Crystal record: Y2VIrRh2 (C2/m)

This crystal was derived from Y2VIr3 (R-3m; itself a constructed crystal) by replacing 66.7% of the Ir by Rh in an ordered pattern.

The geometry is from r2SCAN (VASP, 500 eV cutoff) under symmetry constraints. Single-point runs followed with the hybrid HSE06 (VASP). Values from PBEsol (ABINIT) and the machine-learned potential PET-OMAD-S follow a separate relaxation.

Computing times, on virtual CPUs of a shared AMD EPYC server
Method | k-points | One run
r2SCAN (VASP) | 8×8×8 | not given
r2SCAN (GPAW) | 8×8×8 | 4.9 min on 8 CPUs
PBEsol (ABINIT) | 8×8×8 | not given
LAK (VASP) | 8×8×8 | not given
HSE06 (VASP) | 6×6×6 | not given
PET-OMAD-S | n/a | under 1 s on 1 CPU
PBEsol+DMFT (w2dynamics) | 8×8×8 | not given
One run is the wall time to compute the 6-atom cell from scratch, at fixed geometry with those k-points, plus any analysis of its bands, orbitals and charges, which differs between methods. HSE06 (VASP) takes its exact exchange from every second k-point along each axis. DMFT's k-points and times are for primitive cells, which can have fewer atoms, and one run covers its bands and all the iterations of its loop.

HSE06 tends to make a metal's bands too wide and its moments too large, so a GGA is often nearer to measurement. The density of states is a broadened average over interpolated bands, and can be 20% or more from the value at the Fermi level itself.

{"space_group": "C2/m (No. 12)", "abc_angstrom": [8.539, 5.563, 5.074], "angles": [90, 118.2, 90], "sites": [["V", "2a", 0, 0, 0], ["Y", "4i", 0.3711, 0, 0.6273], ["Ir", "2c", 0, 0, 0.5], ["Rh", "4e", 0.25, 0.25, 0]]}

Property | r2SCAN | HSE06 | PBEsol | PET-OMAD-S
Formation energy (eV/atom) | −0.817 | n/a | −0.732 | −0.701
Volume per atom (Å³) | 17.70 | n/a | 17.25 | 17.23
Bulk modulus (GPa) | n/a | n/a | n/a | 155
Density of states within 0.4 eV of E_F (states/eV per atom) | 0.56 | 0.36 | 0.62 | n/a

It has no band gap in r2SCAN. It has none in HSE06 either. Dynamical mean-field theory (PBEsol+DMFT in w2dynamics; U = 4.5 eV and J = 0.67 eV on Rh d; U = 4.9 eV and J = 0.64 eV on V d) describes the paramagnet at 600 K. Such results depend on U and J. The paramagnet is a Fermi liquid. It has a mass enhancement of 1.2 and no large unscreened d moment.

At 0 K, PET-OMAD-S finds no imaginary vibration in a supercell of 48 atoms. Its r2SCAN energy of mixing from Y2VIr3 and Y2VRh3 in the R-3m structure is −5 meV/atom.